Relaxed structures from a DFT study of these cases:
- solid Ru(C5H6ClO2)3 (C5H6ClO2 has SMILES CC(=O)C(Cl)=C(C)[O-]); molecular crystal, 2 formula units per primitive cell, hypothetical packing copied from the Fe analogue
- gaseous Ru(C5H6ClO2)3 (C5H6ClO2 has SMILES CC(=O)C(Cl)=C(C)[O-]); 2 formula units per primitive cell, hypothetical packing copied from the Fe analogue

They can include metastable forms, forms that only their symmetry keeps from distorting, and reference structures, such as a clean host or a free molecule. Many lattices were held, and may come from another functional.

The crystal (Ru(C5H6ClO2)3, net moment 2 μB), relaxed in rev-vdW-DF2 with the lattice free:
{"group": "C2/c", "cell": {"a": 15.829, "b": 9.293, "c": 12.589, "beta": 99.26}, "sites": [["C", "4e", 0, 0.3691, 0.75], ["C", "8f", 0.0327, 0.436, 0.8489], ["C", "8f", 0.0613, 0.3478, 0.9476], ["C", "8f", 0.1189, 0.1066, 0.4045], ["C", "8f", 0.1344, 0.0226, 0.5076], ["C", "8f", 0.1837, 0.2249, 0.2552], ["C", "8f", 0.1885, 0.1525, 0.354], ["C", "8f", 0.2382, 0.2553, 0.7971], ["Cl", "4e", 0, 0.1802, 0.75], ["Cl", "8f", 0.2087, 0.3946, 0.5811], ["H", "8f", 0.0089, 0.2793, 0.9668], ["H", "8f", 0.0736, 0.0134, 0.0298], ["H", "8f", 0.0827, 0.4177, 0.0165], ["H", "8f", 0.1137, 0.2749, 0.9353], ["H", "8f", 0.1681, 0.0916, 0.5722], ["H", "8f", 0.1763, 0.0707, 0.0018], ["H", "8f", 0.1914, 0.1825, 0.7498], ["H", "8f", 0.2048, 0.3586, 0.8027], ["H", "8f", 0.2421, 0.2914, 0.1227], ["O", "8f", 0.0403, 0.1315, 0.3649], ["O", "8f", 0.0404, 0.4259, 0.3615], ["O", "8f", 0.1137, 0.277, 0.2011], ["Ru", "4e", 0, 0.2792, 0.25]]}

A free molecule (15 C, 3 Cl, 18 H, 6 O and 1 Ru atoms, net moment 1 μB), relaxed in rev-vdW-DF2:
43
pbc="F F F"
H -2.017 -1.872 4.222
H -1.531 -2.913 2.838
H -3.173 -2.188 2.925
H -1.647 3.79 1.961
H -2.106 3.111 3.564
H -3.264 3.058 2.231
H 2.759 3.296 -2.629
H 1.308 2.485 -3.316
H 2.936 1.733 -3.432
H 3.766 0.272 2.582
H 4.856 -0.005 1.182
H 4.587 1.644 1.753
H -3.8 0.045 -1.845
H -3.843 -1.727 -2.145
H -3.217 -0.649 -3.397
H 2.145 -3.217 -1.702
H 1.307 -3.134 -3.29
H 0.684 -4.208 -2.034
Cl -3.424 0.581 3.747
Cl 4.658 1.786 -1.1
Cl -1.566 -3.002 -3.357
O -0.625 -1.1 1.547
O -0.701 1.723 1.155
O 0.75 1.341 -1.278
O 1.797 0.377 1.194
O -1.638 -0.008 -0.806
O 0.909 -1.39 -0.757
C -2.116 0.448 2.584
C 3.04 1.323 -0.605
C -0.989 -1.896 -2.12
C -1.589 -0.839 2.374
C -1.638 1.666 2.028
C 1.997 1.622 -1.499
C 2.912 0.776 0.702
C -1.9 -0.896 -1.707
C 0.33 -2.113 -1.659
C -2.104 -2.027 3.135
C -2.192 2.989 2.473
C 2.262 2.329 -2.798
C 4.099 0.667 1.615
C -3.274 -0.799 -2.308
C 1.17 -3.235 -2.202
Ru 0.081 0.155 0.174
